Relaxed structures from a DFT study of interstitial H near the interface of Al2O3 on GaN(0001)

They can include metastable forms and reference structures, such as a clean host or a free molecule. Learned potentials proposed many of the starting structures, and made any amorphous part.

A periodic cell (Al104Ga150H9N150O158, net moment 1 μB), relaxed in HSE06:
571
Lattice="11.037 11.47 0 -11.92 11.47 0 -0.3313 -0.3754 23.6772" pbc="T T T"
N -3.618 5.499 0.043
N 0.792 10.089 0.04
N 0.35 21.559 0.039
N 2.524 4.007 0.079
N -0.525 4.786 0.126
N -3.18 13.927 0.123
N 8.298 13.928 0.117
N 2.082 15.477 0.079
N -0.965 16.258 0.132
N -4.06 16.968 0.056
N 0.335 1.689 0.197
N 4.744 6.269 0.18
N -4.517 8.557 0.154
N 6.96 8.555 0.157
N -7.575 9.366 0.188
N 3.903 9.367 0.188
N -5.382 11.644 0.239
N 6.096 11.644 0.238
N -0.106 13.16 0.199
N 4.305 17.738 0.171
N 1.682 7.065 0.259
N -1.435 7.834 0.292
N -2.324 10.89 0.283
N 9.155 10.891 0.282
N 1.241 18.534 0.258
N -1.877 19.302 0.292
Ga -8.935 10.629 0.743
Ga 2.544 10.629 0.743
Ga -6.762 12.954 0.678
Ga 4.716 12.956 0.675
Ga -9.762 13.667 0.703
Ga 1.716 13.667 0.704
Ga -4.568 15.206 0.683
Ga 6.912 15.21 0.675
Ga -1.004 3.011 0.773
Ga 1.224 5.245 0.803
Ga -1.903 6.005 0.803
Ga -4.924 6.753 0.772
Ga 3.477 7.577 0.824
Ga 0.34 8.359 0.836
Ga -5.812 9.829 0.829
Ga 5.666 9.83 0.829
Ga -0.514 11.339 0.8
Ga -1.445 14.481 0.777
Ga -7.612 15.94 0.756
Ga 3.868 15.941 0.751
Ga 0.784 16.715 0.805
Ga -2.343 17.475 0.809
Ga -5.368 18.223 0.779
Ga 3.038 19.046 0.82
Ga -0.101 19.829 0.835
Ga -0.955 22.809 0.799
Ga -2.795 9.085 0.884
Ga 8.684 9.086 0.885
Ga -3.62 12.2 0.856
Ga 7.858 12.202 0.853
N 2.112 2.205 2.674
N -0.977 2.976 2.724
N 4.305 4.493 2.718
N 1.227 5.266 2.745
N -4.949 6.79 2.732
N 6.529 6.79 2.737
N -8.939 10.625 2.708
N 2.54 10.626 2.709
N -0.525 11.377 2.742
N 10.953 11.377 2.741
N -6.736 12.915 2.668
N 4.743 12.915 2.665
N 1.671 13.675 2.675
N -1.418 14.445 2.727
N -4.525 15.201 2.681
N 6.954 15.202 2.675
N 3.864 15.963 2.714
N 0.786 16.736 2.747
N -1.867 6.018 2.753
N 3.435 7.567 2.76
N 0.353 8.334 2.77
N -2.756 9.094 2.807
N 8.722 9.094 2.808
N -5.831 9.857 2.765
N 5.647 9.857 2.765
N -3.632 12.164 2.782
N 7.847 12.164 2.779
N -2.308 17.488 2.757
N 2.995 19.036 2.757
N -0.089 19.803 2.769
Ga -8.489 12.409 3.344
Ga 2.99 12.409 3.343
Ga -6.282 14.688 3.336
Ga 5.198 14.689 3.332
Ga 0.353 1.7 3.359
Ga 2.547 3.979 3.363
Ga -0.537 4.753 3.388
Ga -3.639 5.502 3.36
Ga 4.761 6.276 3.361
Ga 1.671 7.047 3.396
Ga -1.421 7.805 3.391
Ga -4.522 8.571 3.405
Ga 6.956 8.572 3.407
Ga -7.61 9.36 3.372
Ga 3.868 9.361 3.374
Ga 0.795 10.115 3.403
Ga -2.299 10.886 3.4
Ga 9.179 10.886 3.399
Ga -5.413 11.657 3.37
Ga 6.066 11.658 3.368
Ga -0.088 13.17 3.361
Ga -3.193 13.956 3.374
Ga 8.284 13.958 3.37
Ga 2.107 15.449 3.362
Ga -0.978 16.222 3.39
Ga -4.08 16.971 3.364
Ga 4.321 17.746 3.358
Ga 1.231 18.517 3.395
Ga -1.862 19.276 3.392
Ga 0.354 21.585 3.402
N 0.348 1.694 5.317
N 2.54 3.984 5.321
N -0.535 4.75 5.341
N -3.629 5.518 5.312
N 4.759 6.291 5.314
N 1.664 7.043 5.343
N -1.415 7.808 5.341
N -4.511 8.588 5.348
N 6.967 8.588 5.348
N -7.612 9.357 5.324
N 3.866 9.358 5.325
N 0.785 10.106 5.347
N -2.293 10.882 5.348
N 9.185 10.882 5.346
N -5.402 11.653 5.319
N 6.077 11.653 5.317
N -8.496 12.407 5.303
N 2.983 12.407 5.303
N -0.093 13.163 5.319
N -3.179 13.941 5.329
N 8.299 13.941 5.326
N -6.277 14.695 5.296
N 5.202 14.695 5.293
N 2.099 15.454 5.321
N -0.976 16.219 5.343
N -4.071 16.987 5.315
N 4.318 17.761 5.311
N 1.223 18.513 5.342
N -1.857 19.278 5.341
N 0.343 21.576 5.345
Ga 4.315 4.5 5.927
Ga -4.948 6.795 5.95
Ga -6.734 12.918 5.949
Ga 4.745 12.919 5.948
Ga 3.874 15.97 5.926
Ga -0.087 -0.083 5.992
Ga 2.104 2.201 5.974
Ga -0.969 2.964 5.978
Ga 1.225 5.261 5.988
Ga -1.868 6.024 5.965
Ga 6.53 6.796 5.951
Ga -8.046 7.567 5.952
Ga 3.432 7.568 5.953
Ga 0.345 8.322 5.988
Ga -2.732 9.092 5.974
Ga 8.746 9.093 5.974
Ga -5.844 9.87 5.958
Ga 5.635 9.871 5.959
Ga -8.933 10.63 5.974
Ga 2.545 10.63 5.975
Ga -0.528 11.387 5.994
Ga -3.631 12.151 5.963
Ga 7.848 12.153 5.961
Ga 1.663 13.671 5.975
Ga -1.41 14.433 5.979
Ga -4.514 15.208 5.952
Ga 6.965 15.209 5.95
Ga 0.784 16.731 5.988
Ga -2.309 17.494 5.966
Ga -0.096 19.792 5.987
N 2.097 2.201 7.935
N -0.959 2.953 7.938
N -4.064 3.741 7.899
N 4.313 4.513 7.871
N -1.87 6.022 7.916
N -4.937 6.815 7.894
N 6.541 6.815 7.895
N -8.051 7.574 7.9
N 3.427 7.575 7.902
N 0.348 8.314 7.941
N -2.713 9.091 7.924
N -5.846 9.882 7.905
N 5.632 9.882 7.905
N -8.945 10.63 7.922
N 2.534 10.63 7.924
N -11.993 11.376 7.947
N -0.514 11.376 7.949
N -3.626 12.14 7.915
N 7.853 12.141 7.913
N -6.745 12.922 7.895
N 4.734 12.922 7.894
N 1.656 13.671 7.935
N -1.4 14.422 7.94
N -4.506 15.211 7.901
N 3.872 15.982 7.869
N -2.312 17.492 7.916
N -0.093 19.784 7.94
N -3.154 20.562 7.923
N 1.218 5.261 7.96
N 0.777 16.731 7.959
Ga -2.741 2.455 8.536
Ga 2.571 3.98 8.542
Ga -6.709 6.3 8.488
Ga 4.769 6.301 8.489
Ga -4.5 8.617 8.513
Ga 6.979 8.617 8.513
Ga -7.614 9.365 8.537
Ga 3.864 9.365 8.539
Ga -3.182 13.924 8.537
Ga -6.286 14.706 8.502
Ga 5.194 14.706 8.501
Ga 2.13 15.449 8.542
Ga 0.349 1.671 8.626
Ga -0.573 4.749 8.577
Ga -3.635 5.529 8.555
Ga 1.678 7.057 8.575
Ga -1.412 7.789 8.583
Ga -10.687 10.084 8.61
Ga 0.791 10.084 8.613
Ga -2.283 10.881 8.576
Ga 9.195 10.881 8.575
Ga -5.408 11.674 8.553
Ga 6.071 11.674 8.551
Ga -8.497 12.402 8.581
Ga 2.982 12.403 8.582
Ga -0.091 13.14 8.629
Ga -1.014 16.219 8.577
Ga -4.076 16.999 8.555
Ga 1.237 18.527 8.573
Ga -1.853 19.259 8.582
N -6.694 6.321 10.411
N 4.784 6.321 10.412
N -4.487 8.67 10.445
N 6.991 8.669 10.444
N -6.288 14.728 10.428
N 5.191 14.728 10.426
N -2.736 2.46 10.472
N 2.601 3.979 10.503
N -3.662 5.536 10.518
N -1.406 7.755 10.537
N -7.624 9.378 10.477
N 3.854 9.379 10.479
N -2.258 10.888 10.524
N 9.22 10.888 10.522
N -5.432 11.721 10.5
N 6.049 11.721 10.497
N -8.521 12.398 10.536
N 2.958 12.4 10.538
N -3.177 13.929 10.472
N 2.16 15.449 10.503
N -4.104 17.006 10.517
N -1.847 19.226 10.535
N 0.346 1.639 10.623
N -0.601 4.747 10.552
N 1.701 7.031 10.559
N -10.673 10.02 10.575
N 0.805 10.02 10.578
N -0.094 13.108 10.627
N -1.042 16.216 10.55
N 1.259 18.501 10.556
Ga -4.086 3.722 11.047
Ga 1.224 5.219 11.003
Ga -4.527 15.192 11.045
Ga 0.784 16.689 11.001
Ga -1.003 2.932 11.14
Ga 4.378 4.559 11.071
Ga -4.964 6.874 11.067
Ga 6.514 6.874 11.066
Ga -7.985 7.589 11.081
Ga 3.494 7.59 11.083
Ga -2.703 9.111 11.089
Ga 8.776 9.111 11.087
Ga -5.846 9.925 11.058
Ga 5.634 9.926 11.057
Ga -1.445 14.402 11.14
Ga 3.937 16.028 11.069
Ga 2.124 2.217 11.198
Ga -8.938 10.616 11.205
Ga 2.541 10.617 11.208
Ga -3.637 12.146 11.164
Ga 7.842 12.146 11.163
Ga -6.772 12.995 11.162
Ga 4.71 12.994 11.16
Ga 1.683 13.688 11.205
Ga -0.099 19.708 11.248
Ga -1.943 6.023 11.27
Ga 0.341 8.238 11.251
Ga -11.986 11.272 11.291
Ga -0.507 11.272 11.295
Ga -2.383 17.494 11.266
H -3.599 12.112 12.704
H 7.883 12.111 12.703
O 1.094 5.033 12.835
O -4.886 7.393 12.83
O 6.59 7.393 12.83
O 0.655 16.507 12.833
O -7.588 7.51 12.881
O 3.894 7.515 12.883
O -2.396 8.965 12.918
O -6.146 9.997 12.874
O 5.338 10.003 12.873
O -7.125 13.411 12.934
O 4.367 13.401 12.933
O -4.605 14.844 12.867
O 6.874 14.846 12.87
O -7.156 16.249 12.921
O 4.318 16.244 12.919
O -2.84 20.435 12.917
O 1.838 2.461 13.038
O 1.397 13.939 13.046
O -1.083 3.009 13.078
O -2.44 6.14 13.133
O -0.24 10.711 13.093
O -8.918 10.839 13.091
O 2.56 10.844 13.095
O -1.527 14.48 13.076
O -2.879 17.611 13.127
O -0.682 22.183 13.089
O 0.23 7.855 13.162
O -0.208 19.329 13.158
Al -3.329 7.678 13.66
Al -6.318 14.776 13.74
Al 5.158 14.774 13.741
Al -3.773 19.145 13.659
Al 0.512 3.591 13.786
Al -6.176 8.385 13.802
Al 5.305 8.391 13.804
Al 0.064 15.068 13.786
Al -2.756 2.911 13.881
Al 4.04 6.082 13.913
Al 0.839 6.38 13.939
Al -7.311 10.892 13.938
Al 4.172 10.901 13.932
Al -3.2 14.376 13.883
Al 3.593 17.547 13.912
Al 0.399 17.854 13.935
Al -0.902 9.208 14.065
Al -1.344 20.68 14.06
Al -10.346 11.141 14.305
Al 1.133 11.138 14.311
Al -9.078 13.867 14.519
Al 2.386 13.876 14.538
O -3.263 12.804 14.747
O 8.212 12.81 14.746
O -0.287 5.239 14.829
O 2.436 6.202 14.751
O -4.506 8.625 14.848
O 6.973 8.626 14.847
O -0.728 16.71 14.822
O 1.992 17.674 14.755
Al -2.138 5.744 14.913
Al -2.576 17.213 14.904
O -7.22 9.421 14.973
O 4.259 9.43 14.968
O -6.388 11.942 15.006
O 5.086 11.948 15.01
O -7.796 15.047 14.999
O 3.675 15.053 15.002
O -6.389 6.866 15.054
O 5.088 6.871 15.062
O -1.837 7.628 15.103
O -2.266 19.103 15.094
O 0.423 0.789 15.175
O -2.51 4.029 15.177
O 0.709 9.624 15.236
O -2.032 10.25 15.211
O 9.45 10.263 15.202
O -8.875 12.217 15.218
O 2.595 12.225 15.226
O -0.024 12.254 15.178
O -5.257 14.448 15.214
O 6.21 14.454 15.222
O -2.943 15.497 15.174
O 0.272 21.101 15.232
O 1.36 3.146 15.35
Al -1.775 11.976 15.367
Al 9.708 11.988 15.36
O 0.901 14.62 15.359
Al -4.896 12.644 15.582
Al 6.578 12.652 15.582
O -4.388 17.421 15.631
O -3.949 5.949 15.666
Al -3.51 9.642 15.933
Al 7.968 9.658 15.915
Al -4.975 7.329 16.12
Al 6.511 7.327 16.128
Al -4.016 4.228 16.287
Al -4.456 15.7 16.277
Al 2.431 6.497 16.498
O -4.218 11.096 16.547
O 7.256 11.103 16.539
Al -7.419 12.311 16.495
Al 4.055 12.316 16.497
Al 1.983 17.962 16.504
Al 0.63 1.986 16.634
Al -0.152 5.082 16.632
Al 0.179 13.444 16.638
Al -0.599 16.535 16.625
Al -7.407 9.159 16.66
Al 4.072 9.17 16.654
Al -7.585 15.421 16.724
Al 3.905 15.428 16.729
O -1.148 1.468 16.827
O -8.892 8.219 16.841
O 2.595 8.221 16.838
O -1.595 12.917 16.838
O 0.752 6.523 16.877
Al 0.971 9.078 16.887
O -2.184 17.305 16.948
O 0.311 17.962 16.893
Al 0.539 20.574 16.887
O -1.744 5.829 16.962
Al -1.866 7.612 17.022
Al -2.291 19.089 17.005
O -3.511 8.282 17.08
O 7.992 8.31 17.066
O -5.771 12.904 17.195
O 5.707 12.909 17.199
O -6.152 8.055 17.349
O 5.333 8.079 17.346
O -8.108 13.83 17.293
O 3.373 13.838 17.292
O 3.226 5.214 17.408
O -0.717 8.901 17.439
O -6.004 15.966 17.361
O 5.48 15.987 17.373
O 2.792 16.686 17.412
O -1.144 20.373 17.436
O 0.015 3.574 17.507
O -7.502 10.754 17.458
O 3.974 10.76 17.46
O -0.458 15.028 17.509
O -2.971 3.824 17.77
O -3.415 15.298 17.762
Al -1.927 2.456 18.025
Al -2.36 13.936 18.022
Al -4.771 11.834 18.066
Al 6.702 11.83 18.063
O -10.422 12.871 18.128
O 1.06 12.867 18.123
H -4.623 18.008 18.235
O 1.545 9.848 18.473
O -9.926 9.857 18.475
Al -2.417 5.359 18.698
O 8.053 12.646 18.745
O -3.427 12.658 18.749
Al -2.869 16.838 18.68
O -1.787 7.216 19.002
Al -8.62 13.793 18.982
Al 2.851 13.794 18.978
O -2.222 18.701 18.998
Al -6.411 7.684 19.065
Al 5.068 7.682 19.056
Al -1.208 9.313 19.119
Al -1.652 20.773 19.116
O -5.574 10.799 19.246
O 5.903 10.798 19.247
Al 1.086 11.447 19.204
Al -10.394 11.451 19.208
Al -6.034 16.099 19.186
Al 5.447 16.111 19.2
O -0.637 11.028 19.314
O -1.078 22.492 19.311
Al 0.309 3.471 19.379
O 2.137 3.68 19.361
Al 2.927 5.324 19.376
O -6.833 6.017 19.42
O 4.651 6.011 19.41
O -7.738 8.816 19.424
O 3.74 8.813 19.425
O -2.799 10.124 19.369
O 8.68 10.12 19.376
Al -7.393 10.655 19.356
Al 4.084 10.653 19.356
Al -0.141 14.949 19.385
O 1.686 15.153 19.353
O -1.223 16.437 19.442
Al 2.485 16.793 19.375
O -0.924 2.203 19.495
O -0.773 4.961 19.451
O 1.667 6.645 19.456
O -1.366 13.676 19.503
O 1.228 18.116 19.461
O -8.532 12.074 19.602
O 2.945 12.073 19.601
O -3.945 5.202 19.708
Al 1.935 8.448 19.652
Al -2.065 11.98 19.681
Al 9.415 11.973 19.682
O -7.113 14.745 19.68
O 4.359 14.75 19.678
O -4.382 16.621 19.741
Al 1.495 19.92 19.652
Al -0.205 6.668 19.818
Al -0.644 18.137 19.815
O -4.991 8.106 19.944
O 6.483 8.108 19.948
Al -4.371 9.695 19.873
Al 7.106 9.698 19.878
O 0.105 8.502 20.083
O -0.333 19.974 20.084
O -10.344 11.19 21.138
O 1.136 11.186 21.137
O 0.533 3.627 21.31
O 3.045 5.141 21.304
O -7.507 10.623 21.323
O 3.97 10.622 21.322
O 0.09 15.106 21.311
O 2.604 16.607 21.303
O -2.606 12.103 21.415
O 8.871 12.102 21.413
O -5.189 13.574 21.361
O 6.288 13.573 21.352
O -9.444 8.654 21.471
O 2.033 8.65 21.471
O 2.956 13.756 21.55
O 5.361 16.249 21.536
O -2.518 3.859 21.59
O -0.704 6.318 21.558
O -4.241 9.76 21.641
O 7.236 9.758 21.645
O -8.518 13.757 21.553
Al -6.683 14.42 21.568
Al 4.793 14.419 21.56
O -2.958 15.326 21.607
O -6.124 16.247 21.557
O -1.147 17.787 21.557
Al -3.879 5.131 21.654
O -3.464 6.922 21.729
O -6.654 7.645 21.748
O -1.454 9.263 21.747
Al -8.76 11.927 21.677
Al 2.717 11.926 21.676
Al -4.326 16.591 21.689
O -3.91 18.386 21.731
O -1.897 20.73 21.747
O 4.823 7.642 21.751
Al 0.472 9.593 21.768
Al 0.031 21.063 21.767
Al 2.233 3.646 21.863
Al -0.873 4.52 21.918
Al -4.852 8.071 21.893
Al 6.624 8.068 21.898
Al -3.577 13.606 21.914
Al 7.9 13.608 21.908
Al 1.79 15.117 21.865
Al -1.316 15.992 21.927
Al 4.472 5.898 21.998
Al -7.82 9.007 22.01
Al 3.657 9.005 22.009
Al 4.034 17.369 21.986
Al -1.855 7.526 22.145
Al -2.716 10.478 22.141
Al 8.763 10.477 22.14
Al -2.3 18.994 22.144
H -0.018 1.294 22.856
H 1.348 6.717 22.918
H -5.677 11.238 22.898
H 5.801 11.236 22.896
H -0.461 12.765 22.857
H 0.906 18.185 22.917
N -8.829 11.983 23.654
N 2.649 11.984 23.653
N -6.664 14.337 23.663
N 4.815 14.338 23.655
